Relaxed point defects in Ca3Be4Zn2As6 (P-3m1)

Each is one defect in a periodic cell, named by the atoms that it adds and removes. Nearby atoms may have rearranged, and its site needn't be the most stable one. Unless it was free, the lattice is the bulk crystal's, which may come from another functional.

One As vacancy (As41Be28Ca21Zn14, charge +3), relaxed in r2SCAN+rVV10:
104
Lattice="-7.9255 -6.8637 0 1.9814 -10.2955 0 -3.9627 0 20.4893" pbc="T T T"
Ca -4.015 -13.697 0.079
Ca -5.954 -10.29 0.069
Ca -1.985 -10.293 0.057
Ca 1.967 -10.283 0.057
Ca -3.975 -6.906 0.08
Ca -0.021 -6.863 0.054
Ca -1.947 -3.408 0.077
As -3.974 -4.566 1.841
As -5.963 -14.863 1.869
As -3.972 -11.427 1.875
As -0.011 -11.428 1.871
As -5.962 -7.998 1.874
As -1.992 -8.003 1.871
As -0.01 -4.571 1.875
Be -5.954 -12.563 2.523
Be -1.99 -12.563 2.514
Be -7.935 -9.13 2.524
Be -3.973 -9.13 2.525
Be -0.01 -9.131 2.522
Be -5.952 -5.696 2.513
Be -1.991 -5.697 2.514
Be -5.935 -14.89 4.197
Be -3.952 -11.461 4.196
Be -5.934 -8.025 4.197
Be -1.972 -8.029 4.196
Be -3.954 -4.596 4.182
Be 0.007 -4.597 4.198
Be -1.969 -1.166 4.201
As -5.932 -12.591 4.817
As -1.964 -12.594 4.813
As -7.911 -9.16 4.82
As -3.949 -9.159 4.819
As 0.014 -9.161 4.817
As -5.927 -5.723 4.81
As -1.972 -5.727 4.813
Ca -3.95 -13.726 6.667
Ca -5.93 -10.297 6.673
Ca -1.972 -10.3 6.67
Ca -7.904 -6.865 6.665
Ca -3.95 -6.869 6.67
Ca 0.009 -6.869 6.666
Ca -1.969 -3.438 6.675
As -5.925 -14.867 8.513
As -7.906 -11.45 8.52
As -3.95 -11.437 8.532
As -5.926 -8.005 8.524
As -1.964 -8.011 8.519
As -3.961 -4.576 8.522
As -1.96 -1.135 8.514
Zn -7.902 -15.997 9.304
Zn -5.919 -12.581 9.321
Zn -7.904 -9.152 9.294
Zn -3.941 -9.141 9.326
Zn -5.936 -5.717 9.314
Zn -1.971 -5.712 9.294
Zn -3.939 -2.273 9.297
Zn -5.944 -14.882 11.07
Zn -7.925 -11.488 11.078
Zn -3.97 -11.448 11.098
Zn -5.944 -8.014 11.086
Zn -1.983 -8.028 11.083
Zn -3.994 -4.577 11.077
Zn -1.963 -1.144 11.067
As -7.918 -9.185 11.915
As -3.965 -9.154 11.938
As -2.01 -5.72 11.916
As -3.942 -2.276 11.92
As -7.909 -16.008 11.962
As -5.941 -12.613 11.986
As -5.969 -5.716 11.976
Ca -8.015 -13.675 13.673
Ca -9.901 -10.299 13.707
Ca -5.926 -10.312 13.719
Ca -1.984 -10.273 13.715
Ca -7.939 -6.962 13.664
Ca -3.977 -6.871 13.716
Ca -5.844 -3.392 13.675
As -9.95 -8.015 15.649
As -5.951 -8.016 15.648
As -2.001 -7.997 15.644
As -3.951 -11.453 15.651
As -7.937 -11.397 15.661
As -3.916 -4.59 15.654
Be -3.964 -9.155 16.309
Be -9.863 -12.566 16.368
Be -7.95 -9.078 16.371
Be -3.994 -2.32 16.37
Be -8.452 -16.297 16.465
Be -5.949 -11.986 16.475
Be -5.422 -6.012 16.47
Be -7.993 -11.455 18.002
Be -3.912 -11.444 17.995
Be -9.89 -8.057 17.993
Be -5.988 -8.07 17.988
Be -2.033 -7.962 17.987
Be -3.95 -4.529 17.997
Be -7.943 -4.577 18.272
As -9.939 -12.569 18.646
As -5.951 -12.623 18.572
As -7.935 -9.171 18.643
As -3.973 -9.149 18.608
As -9.881 -5.689 18.559
As -5.996 -5.69 18.557
As -3.947 -2.272 18.645

One As vacancy (As41Be28Ca21Zn14, charge -3), loosely relaxed in r2SCAN+rVV10:
104
Lattice="-7.9255 -6.8637 0 1.9814 -10.2955 0 -3.9627 0 20.4893" pbc="T T T"
Ca -3.978 -13.731 0.01
Ca -5.96 -10.302 0.01
Ca -1.994 -10.302 0.013
Ca 1.965 -10.303 0.017
Ca -3.981 -6.864 0.007
Ca -0.013 -6.874 0.013
Ca -2.001 -3.438 0.003
As -5.959 -14.878 1.875
As -0.024 -11.456 1.87
As -3.978 -11.439 1.871
As -5.964 -8.019 1.872
As -2.012 -8.006 1.866
As -3.984 -4.575 1.862
As -0.024 -4.582 1.857
Be -5.959 -12.566 2.513
Be -0.027 -9.151 2.525
Be -7.945 -9.147 2.529
Be -3.978 -9.143 2.538
Be -5.951 -5.715 2.53
Be -2.007 -5.704 2.522
Be -1.999 -12.576 2.556
Be -5.989 -14.939 4.225
Be -4.007 -11.496 4.211
Be -5.983 -8.068 4.205
Be -2.024 -8.061 4.198
Be -4.022 -4.619 4.203
Be -0.047 -4.623 4.186
Be -2.058 -1.202 4.207
As -5.979 -12.61 4.796
As -7.976 -9.216 4.821
As -4.002 -9.191 4.842
As -0.051 -9.2 4.796
As -5.956 -5.776 4.819
As -2.044 -5.727 4.815
As -2.059 -12.639 4.856
Ca -0.051 -6.822 6.639
Ca -7.91 -6.948 6.683
Ca -5.985 -10.353 6.784
Ca -2.014 -10.34 6.759
Ca -3.925 -6.916 6.806
Ca -2.079 -3.401 6.829
Ca -4.212 -13.891 6.861
Zn -6.41 -15.108 8.504
As -4.055 -11.549 8.588
As -8.035 -11.41 8.564
As -5.862 -8.083 8.568
As -1.659 -8.125 8.598
As -4.121 -4.62 8.604
As -1.976 -0.936 8.576
Zn -6.141 -12.85 9.255
Zn -3.797 -9.19 9.292
Zn -7.989 -9.1 9.294
Zn -2.08 -5.817 9.278
Zn -6.316 -5.746 9.28
Zn -3.905 -2.271 9.286
Zn -5.942 -14.87 10.98
Zn -4.013 -11.46 11.139
Zn -7.902 -11.429 11.128
Zn -1.839 -8.062 11.099
Zn -5.911 -7.981 11.133
Zn -1.984 -1.002 11.081
Zn -3.991 -4.595 11.156
As -7.927 -9.111 11.937
As -3.91 -9.135 11.932
As -1.966 -5.72 11.941
As -3.943 -2.259 11.938
As -5.952 -12.571 12.033
As -5.941 -5.706 12.042
As -7.841 -15.969 12.067
Ca -9.894 -10.275 13.718
Ca -5.926 -10.255 13.731
Ca -1.932 -10.263 13.743
Ca -3.932 -6.857 13.747
Ca -5.945 -3.415 13.741
Ca -7.911 -13.715 13.773
Ca -7.907 -6.835 13.786
As -7.916 -11.406 15.68
As -3.946 -11.41 15.678
As -9.896 -7.994 15.691
As -5.924 -7.989 15.691
As -1.973 -7.984 15.696
As -3.946 -4.55 15.677
As -7.909 -4.546 15.704
Be -7.907 -15.979 16.303
Be -9.893 -12.54 16.304
Be -5.926 -12.537 16.299
Be -7.909 -9.117 16.31
Be -3.944 -9.119 16.311
Be -5.921 -5.681 16.301
Be -3.946 -2.255 16.302
Be -7.94 -11.455 17.973
Be -3.973 -11.458 17.97
Be -9.924 -8.033 17.979
Be -5.955 -8.033 17.982
Be -1.998 -8.028 17.983
Be -7.936 -4.592 17.985
Be -3.974 -4.593 17.971
As -9.917 -12.588 18.639
As -5.956 -12.584 18.636
As -7.935 -9.159 18.643
As -3.973 -9.16 18.647
As -9.919 -5.728 18.641
As -5.949 -5.729 18.639
As -3.974 -2.296 18.641

One As vacancy (As41Be28Ca21Zn14, charge -1), loosely relaxed in r2SCAN+rVV10:
104
Lattice="-7.9255 -6.8637 0 1.9814 -10.2955 0 -3.9627 0 20.4893" pbc="T T T"
Ca -1.981 -10.3 0.002
Ca -3.964 -6.867 -0.001
Ca 0 -6.872 0
As -5.94 -14.882 1.869
As -3.962 -11.45 1.88
As 0.001 -11.449 1.873
As -5.942 -8.024 1.87
As -1.983 -8.014 1.88
As -3.955 -4.581 1.869
As 0.003 -4.59 1.868
Be -5.937 -12.586 2.508
Be -1.973 -12.58 2.521
Be -7.919 -9.153 2.513
Be -3.956 -9.149 2.53
Be 0.008 -9.148 2.519
Be -5.929 -5.721 2.508
Be -1.972 -5.715 2.519
Be -5.938 -14.952 4.182
Be -3.959 -11.502 4.195
Be -5.939 -8.092 4.185
Be -1.986 -8.076 4.194
Be -3.963 -4.643 4.185
Be -0.008 -4.649 4.181
Be -1.988 -1.22 4.187
As -5.94 -12.638 4.825
As -1.979 -12.642 4.835
As -7.93 -9.239 4.818
As -3.96 -9.21 4.845
As 0.002 -9.212 4.826
As -5.919 -5.79 4.807
As -1.978 -5.76 4.837
Ca -7.879 -6.99 6.624
Ca -3.983 -13.797 6.664
Ca -1.989 -10.366 6.746
Ca -3.912 -6.923 6.747
Ca 0.013 -6.891 6.653
Ca -5.951 -10.353 6.765
Ca -1.997 -3.448 6.79
As -5.857 -8.027 8.534
As -4.061 -11.618 8.605
As -7.962 -11.537 8.578
As -1.725 -8.116 8.586
As -4.136 -4.608 8.564
As -1.908 -1.018 8.58
Zn -6.547 -5.541 8.921
Zn -7.135 -15.586 9.066
Zn -7.885 -9.181 9.3
Zn -3.863 -9.249 9.338
Zn -2.098 -5.795 9.322
Zn -3.902 -2.278 9.328
Zn -6.096 -12.968 9.448
Zn -1.931 -8.018 11.126
Zn -5.94 -7.938 11.065
Zn -4.015 -4.555 11.121
Zn -1.987 -1.042 11.115
Zn -5.995 -14.73 11.168
Zn -7.931 -11.408 11.161
Zn -4.018 -11.442 11.176
As -7.924 -9.091 11.926
As -3.964 -9.106 11.929
As -6.01 -5.65 11.868
As -2.006 -5.689 11.936
As -3.958 -2.241 11.948
As -7.899 -15.954 12.001
As -5.977 -12.481 12.121
Ca -4.002 -6.804 13.738
Ca -7.946 -13.688 13.81
Ca -9.901 -10.253 13.751
Ca -5.951 -10.209 13.809
Ca -1.974 -10.245 13.767
Ca -7.925 -6.804 13.776
Ca -5.956 -3.396 13.776
As -7.932 -11.387 15.685
As -3.961 -11.392 15.677
As -9.909 -7.965 15.67
As -2.003 -7.958 15.674
As -5.946 -7.95 15.683
As -7.928 -4.529 15.691
As -3.963 -4.531 15.665
Be -7.927 -15.959 16.3
Be -9.909 -12.524 16.306
Be -5.939 -12.522 16.303
Be -7.927 -9.09 16.311
Be -3.958 -9.094 16.311
Be -5.94 -5.655 16.31
Be -3.958 -2.229 16.299
Be -7.935 -11.45 17.98
Be -3.966 -11.452 17.974
Be -9.914 -8.023 17.973
Be -5.949 -8.02 17.985
Be -1.993 -8.019 17.976
Be -7.931 -4.589 17.982
Be -3.968 -4.59 17.972
As -9.91 -12.586 18.632
As -5.944 -12.582 18.632
As -3.965 -9.153 18.636
As -7.925 -9.15 18.635
As -9.911 -5.722 18.628
As -5.941 -5.721 18.635
As -3.961 -2.292 18.627
Ca -7.922 -13.732 20.485
Ca -9.906 -10.302 20.486
Ca -5.941 -3.433 20.484
Ca -3.962 -0.009 20.487

One Zn vacancy (As42Be28Ca21Zn13, charge -2), loosely relaxed in r2SCAN+rVV10:
104
Lattice="-7.9255 -6.8637 0 1.9814 -10.2955 0 -3.9627 0 20.4893" pbc="T T T"
As -5.944 -14.866 1.861
As -3.959 -11.431 1.861
As 0.001 -11.436 1.858
As -5.944 -8.007 1.86
As -1.985 -7.999 1.861
As -3.961 -4.568 1.857
As -0.002 -4.57 1.857
Be -5.938 -12.559 2.516
Be -1.973 -12.562 2.52
Be -7.921 -9.134 2.52
Be -3.956 -9.131 2.523
Be 0.002 -9.133 2.516
Be -5.935 -5.702 2.515
Be -1.977 -5.697 2.52
Be -5.951 -14.894 4.193
Be -3.969 -11.461 4.19
Be -5.95 -8.033 4.19
Be -1.991 -8.03 4.191
Be -3.969 -4.599 4.187
Be -0.008 -4.597 4.188
Be -1.989 -1.166 4.188
As -5.946 -12.584 4.811
As -1.976 -12.591 4.824
As -7.929 -9.165 4.824
As -3.964 -9.16 4.83
As -0.007 -9.163 4.81
As -5.938 -5.733 4.81
As -1.986 -5.723 4.824
Ca -3.964 -13.732 6.717
Ca -7.923 -6.861 6.721
Ca 0.004 -6.87 6.72
Ca -5.948 -10.299 6.752
Ca -1.978 -10.299 6.751
Ca -3.963 -6.863 6.753
Ca -1.981 -3.432 6.769
As -5.936 -14.867 8.4
As -7.904 -11.454 8.555
As -3.98 -11.452 8.554
As -5.941 -7.983 8.554
As -1.953 -8.018 8.554
As -3.985 -4.581 8.551
As -1.975 -1.109 8.554
Zn -5.938 -12.708 9.449
Zn -7.924 -9.145 9.365
Zn -3.951 -9.142 9.361
Zn -1.983 -5.705 9.36
Zn -6.051 -5.644 9.446
Zn -3.95 -2.275 9.361
Zn -7.797 -15.926 9.454
Zn -7.866 -11.455 11.19
Zn -4.027 -11.476 11.189
Zn -1.935 -8.054 11.189
Zn -5.939 -7.947 11.187
Zn -4.018 -4.636 11.189
Zn -2.014 -1.083 11.189
As -7.835 -15.957 11.94
As -5.952 -12.695 11.942
As -3.963 -9.155 11.946
As -7.935 -9.133 11.948
As -6.05 -5.659 11.936
As -1.975 -5.714 11.946
As -3.968 -2.303 11.95
Ca -7.911 -13.74 13.742
Ca -5.945 -10.327 13.71
Ca -1.947 -10.27 13.71
Ca -7.928 -6.828 13.741
Ca -3.995 -6.838 13.709
Ca -5.967 -3.437 13.741
Ca -9.906 -10.29 13.756
As -3.956 -11.422 15.646
As -5.945 -8.005 15.646
As -1.99 -7.992 15.648
As -7.924 -11.43 15.656
As -9.907 -7.995 15.656
As -7.926 -4.564 15.679
As -3.964 -4.565 15.655
Be -7.926 -15.985 16.287
Be -9.902 -12.561 16.28
Be -5.93 -12.555 16.286
Be -7.916 -9.125 16.28
Be -3.957 -9.125 16.275
Be -5.938 -5.702 16.286
Be -3.96 -2.259 16.28
Be -3.968 -11.455 17.947
Be -5.949 -8.028 17.947
Be -1.99 -8.026 17.948
Be -7.932 -11.458 17.956
Be -9.913 -8.027 17.956
Be -7.931 -4.595 17.967
Be -3.968 -4.594 17.955
As -9.907 -12.587 18.614
As -5.944 -12.584 18.617
As -7.926 -9.156 18.614
As -3.964 -9.155 18.612
As -9.911 -5.724 18.619
As -5.941 -5.727 18.617
As -3.963 -2.291 18.613
Ca -7.927 -13.725 20.482
Ca -9.907 -10.296 20.479
Ca -5.942 -10.291 20.48
Ca -1.984 -10.295 20.482
Ca -7.927 -6.863 20.48
Ca -3.961 -6.866 20.482
Ca -5.943 -3.431 20.477

One interstitial Ca atom (As42Be28Ca22Zn14, charge +2), relaxed in r2SCAN+rVV10:
106
Lattice="-7.9255 -6.8637 0 1.9814 -10.2955 0 -3.9627 0 20.4893" pbc="T T T"
As -2.054 -7.977 1.837
As 0.004 -4.659 1.839
As -3.897 -4.547 1.837
As -5.941 -14.808 1.872
As -0.069 -11.48 1.878
As -3.958 -11.449 1.871
As -5.889 -8.066 1.876
Be -2.031 -12.588 2.547
Be -5.918 -12.524 2.55
Be -3.92 -9.195 2.546
Be -0.197 -9.011 2.473
Be -1.981 -5.717 2.534
Be -5.732 -5.602 2.473
Be 0.003 -2.525 2.464
Ca -7.928 -6.87 3.362
Be -5.951 -14.64 4.243
Be -3.965 -11.455 4.177
Be -5.746 -8.166 4.238
Be -2.023 -7.978 4.166
Be -3.918 -4.586 4.165
Be -0.029 -4.645 4.163
Be -2.201 -1.276 4.239
As -7.932 -9.226 4.838
As -0.056 -9.108 4.833
As -5.878 -5.693 4.831
As -1.988 -5.722 4.837
As -2.051 -12.627 4.873
As -5.951 -12.509 4.871
As -3.89 -9.194 4.872
Ca -3.974 -13.72 6.797
Ca -5.931 -10.285 6.801
Ca -1.977 -10.309 6.798
Ca -7.924 -6.861 6.832
Ca -3.937 -6.866 6.77
Ca -0.015 -6.838 6.774
Ca -1.999 -3.455 6.773
As -5.953 -14.86 8.564
As -7.925 -11.427 8.568
As -3.957 -11.433 8.579
As -5.931 -7.993 8.564
As -1.973 -8.004 8.567
As -3.964 -4.578 8.567
As -1.977 -1.151 8.564
Zn -7.923 -16.011 9.414
Zn -5.943 -12.565 9.415
Zn -7.908 -9.135 9.409
Zn -3.949 -9.134 9.419
Zn -5.948 -5.698 9.415
Zn -1.974 -5.706 9.415
Zn -3.958 -2.285 9.416
Zn -5.958 -14.876 11.184
Zn -7.934 -11.444 11.18
Zn -3.972 -11.443 11.184
Zn -5.947 -8.009 11.182
Zn -1.985 -8.013 11.177
Zn -3.975 -4.586 11.177
Zn -1.995 -1.159 11.18
As -7.931 -16.021 11.982
As -5.95 -12.581 11.984
As -7.927 -9.146 11.979
As -3.965 -9.147 11.985
As -5.954 -5.715 11.984
As -1.986 -5.717 11.983
As -3.971 -2.291 11.985
Ca -7.931 -13.721 13.808
Ca -9.908 -10.291 13.809
Ca -5.941 -10.292 13.809
Ca -1.987 -10.292 13.81
Ca -7.928 -6.859 13.811
Ca -3.961 -6.856 13.81
Ca -5.946 -3.423 13.811
As -7.926 -11.429 15.664
As -3.961 -11.43 15.667
As -9.908 -7.997 15.666
As -5.943 -7.998 15.664
As -1.983 -7.999 15.667
As -7.929 -4.564 15.665
As -3.961 -4.564 15.665
Be -7.922 -15.991 16.286
Be -9.9 -12.559 16.289
Be -5.94 -12.558 16.29
Be -7.92 -9.129 16.289
Be -3.957 -9.129 16.285
Be -5.939 -5.695 16.282
Be -3.956 -2.264 16.286
Be -7.93 -11.469 17.956
Be -3.968 -11.473 17.96
Be -9.908 -8.037 17.959
Be -5.955 -8.038 17.956
Be -1.989 -8.035 17.959
Be -7.931 -4.598 17.957
Be -3.962 -4.61 17.956
As -9.905 -12.605 18.609
As -5.941 -12.595 18.61
As -7.928 -9.166 18.609
As -3.969 -9.172 18.612
As -9.909 -5.727 18.612
As -5.945 -5.735 18.6
As -3.953 -2.307 18.613
Ca -7.911 -13.72 20.433
Ca -9.897 -10.328 20.431
Ca -5.962 -10.303 20.436
Ca -1.984 -10.309 20.381
Ca -7.93 -6.859 20.41
Ca -3.976 -6.884 20.407
Ca -5.93 -3.447 20.412

As in place of one Be atom (As43Be27Ca21Zn14, charge +1), relaxed in r2SCAN+rVV10:
105
Lattice="-7.9255 -6.8637 0 1.9814 -10.2955 0 -3.9627 0 20.4893" pbc="T T T"
As -0.029 -11.458 1.844
As -3.952 -11.429 1.841
As -2.012 -8.002 1.838
As -3.946 -4.583 1.846
As -0.02 -4.543 1.835
As -5.959 -14.882 1.882
As -5.937 -8.041 1.85
Be -1.989 -12.586 2.499
Be -5.956 -12.415 2.48
Be -3.958 -9.155 2.505
Be -0.13 -9.204 2.467
Be -7.935 -9.12 2.499
Be -5.822 -5.797 2.478
Be -1.966 -5.701 2.497
Be -3.898 -11.399 4.145
Be -5.914 -8.144 4.15
Be -2.036 -7.974 4.132
Be -3.875 -4.6 4.147
Be -0.066 -4.508 4.139
Be -2.02 -1.199 4.147
As -5.93 -14.894 4.337
As -1.989 -12.615 4.815
As -5.97 -12.305 4.798
As -0.211 -9.252 4.818
As -3.915 -9.192 4.831
As -7.953 -9.125 4.812
As -5.727 -5.899 4.816
As -1.955 -5.716 4.813
Ca -3.945 -13.732 6.691
Ca -7.919 -6.895 6.724
Ca -0.013 -6.836 6.715
Ca -1.979 -3.431 6.698
Ca -2.024 -10.35 6.772
Ca -5.953 -10.223 6.77
Ca -3.889 -6.91 6.758
As -5.938 -14.866 8.48
As -7.929 -11.432 8.531
As -3.956 -4.574 8.521
As -1.97 -1.15 8.535
As -3.976 -11.452 8.552
As -5.929 -7.982 8.56
As -1.953 -8.022 8.555
Zn -7.892 -16.016 9.366
Zn -5.957 -12.584 9.365
Zn -7.909 -9.139 9.381
Zn -3.948 -9.147 9.388
Zn -5.94 -5.684 9.364
Zn -1.976 -5.712 9.373
Zn -3.956 -2.282 9.373
Zn -5.953 -14.878 11.132
Zn -7.938 -11.446 11.139
Zn -3.971 -4.583 11.132
Zn -1.991 -1.159 11.141
Zn -3.971 -11.45 11.154
Zn -5.951 -8.011 11.16
Zn -1.982 -8.016 11.157
As -7.92 -16.019 11.954
As -5.954 -12.587 11.954
As -7.93 -9.152 11.966
As -3.965 -9.152 11.969
As -5.953 -5.71 11.953
As -1.988 -5.716 11.961
As -3.967 -2.292 11.965
Ca -7.929 -13.724 13.805
Ca -9.908 -10.291 13.807
Ca -5.948 -10.297 13.806
Ca -1.978 -10.289 13.805
Ca -7.924 -6.857 13.808
Ca -3.964 -6.855 13.805
Ca -5.949 -3.427 13.809
As -7.929 -11.431 15.665
As -3.964 -11.426 15.667
As -9.907 -7.994 15.665
As -5.94 -7.999 15.665
As -1.983 -7.996 15.67
As -7.93 -4.567 15.668
As -3.962 -4.567 15.667
Be -7.924 -15.989 16.307
Be -9.902 -12.562 16.306
Be -5.941 -12.559 16.3
Be -7.92 -9.127 16.298
Be -3.954 -9.125 16.309
Be -5.939 -5.696 16.3
Be -3.957 -2.262 16.299
Be -7.935 -11.463 17.971
Be -3.969 -11.458 17.974
Be -9.916 -8.027 17.971
Be -5.948 -8.03 17.972
Be -1.99 -8.03 17.982
Be -7.937 -4.598 17.974
Be -3.97 -4.601 17.974
As -9.91 -12.598 18.628
As -5.949 -12.591 18.61
As -7.928 -9.159 18.606
As -3.958 -9.156 18.631
As -9.918 -5.725 18.63
As -5.948 -5.729 18.611
As -3.964 -2.297 18.61
Ca -9.905 -10.299 20.447
Ca -5.954 -10.298 20.448
Ca -7.931 -6.873 20.448
Ca -5.953 -3.433 20.444
Ca -7.911 -13.723 20.477
Ca -3.985 -6.85 20.476
Ca -3.966 -0.034 20.481

As in place of one Zn atom (As43Be28Ca21Zn13, charge +1), relaxed in r2SCAN+rVV10:
105
Lattice="-7.9255 -6.8637 0 1.9814 -10.2955 0 -3.9627 0 20.4893" pbc="T T T"
Ca -3.963 -13.728 0.01
Ca -5.944 -10.296 0.011
Ca -1.983 -10.297 0.011
Ca -7.921 -6.864 0.012
Ca -3.962 -6.861 0.009
Ca -0.001 -6.861 0.012
Ca -1.984 -3.432 0.007
As -5.945 -14.867 1.863
As -3.962 -11.434 1.862
As 0 -11.436 1.859
As -5.943 -8.005 1.861
As -1.984 -8.002 1.861
As -3.963 -4.57 1.859
As -0.002 -4.57 1.859
Be -5.939 -12.562 2.491
Be -1.975 -12.564 2.491
Be -7.92 -9.134 2.492
Be -3.957 -9.134 2.497
Be 0.003 -9.134 2.492
Be -5.937 -5.703 2.491
Be -1.978 -5.7 2.491
Be -5.949 -14.896 4.168
Be -3.969 -11.461 4.163
Be -5.945 -8.036 4.162
Be -1.988 -8.035 4.163
Be -3.969 -4.602 4.159
Be -0.005 -4.601 4.159
Be -1.985 -1.167 4.16
As -5.944 -12.589 4.8
As -1.975 -12.59 4.804
As -7.924 -9.168 4.804
As -3.962 -9.162 4.813
As -0.001 -9.163 4.802
As -5.939 -5.734 4.8
As -1.987 -5.728 4.804
Ca -3.945 -13.724 6.612
Ca -1.978 -10.301 6.647
Ca -7.917 -6.885 6.622
Ca -3.964 -6.866 6.65
Ca -0.009 -6.856 6.618
Ca -1.98 -3.434 6.647
Ca -5.945 -10.3 6.652
As -5.931 -14.864 8.351
As -7.938 -11.434 8.513
As -3.95 -11.439 8.504
As -5.932 -8.016 8.52
As -1.985 -8.004 8.509
As -3.957 -4.566 8.517
As -1.975 -1.148 8.515
Zn -7.907 -15.997 9.208
Zn -5.944 -12.574 9.246
Zn -5.94 -5.711 9.248
Zn -3.948 -9.152 9.346
Zn -7.911 -9.142 9.341
Zn -1.985 -5.712 9.338
Zn -3.955 -2.273 9.341
Zn -7.986 -11.457 11.09
Zn -3.959 -11.454 11.077
Zn -5.938 -8.039 11.097
Zn -1.975 -7.995 11.075
Zn -3.978 -4.541 11.09
Zn -1.952 -1.165 11.086
As -5.958 -14.903 11.211
As -7.959 -16.034 12.038
As -5.97 -12.53 11.992
As -7.906 -9.16 11.963
As -3.941 -9.161 11.962
As -5.913 -5.743 12.026
As -2.021 -5.725 11.965
As -3.956 -2.259 11.967
Ca -9.906 -10.29 13.816
Ca -7.951 -13.696 13.872
Ca -2.013 -10.313 13.89
Ca -5.944 -10.25 13.881
Ca -7.925 -6.888 13.885
Ca -3.93 -6.885 13.881
Ca -5.928 -3.408 13.862
As -7.928 -11.417 15.691
As -3.972 -11.429 15.705
As -9.909 -8.003 15.692
As -5.938 -7.988 15.706
As -1.972 -8 15.704
As -7.925 -4.56 15.681
As -3.957 -4.564 15.683
Be -7.912 -15.994 16.338
Be -5.948 -12.557 16.34
Be -9.9 -12.549 16.343
Be -7.923 -9.126 16.348
Be -5.934 -5.682 16.337
Be -3.954 -2.268 16.343
Be -3.954 -9.124 16.354
Be -7.932 -11.456 18.009
Be -3.97 -11.46 18.02
Be -9.912 -8.026 18.01
Be -5.949 -8.025 18.021
Be -1.984 -8.025 18.02
Be -7.93 -4.593 18.002
Be -3.968 -4.594 18.003
As -9.907 -12.586 18.639
As -5.947 -12.589 18.638
As -7.926 -9.155 18.642
As -3.961 -9.156 18.645
As -9.904 -5.724 18.636
As -5.943 -5.722 18.635
As -3.962 -2.293 18.638
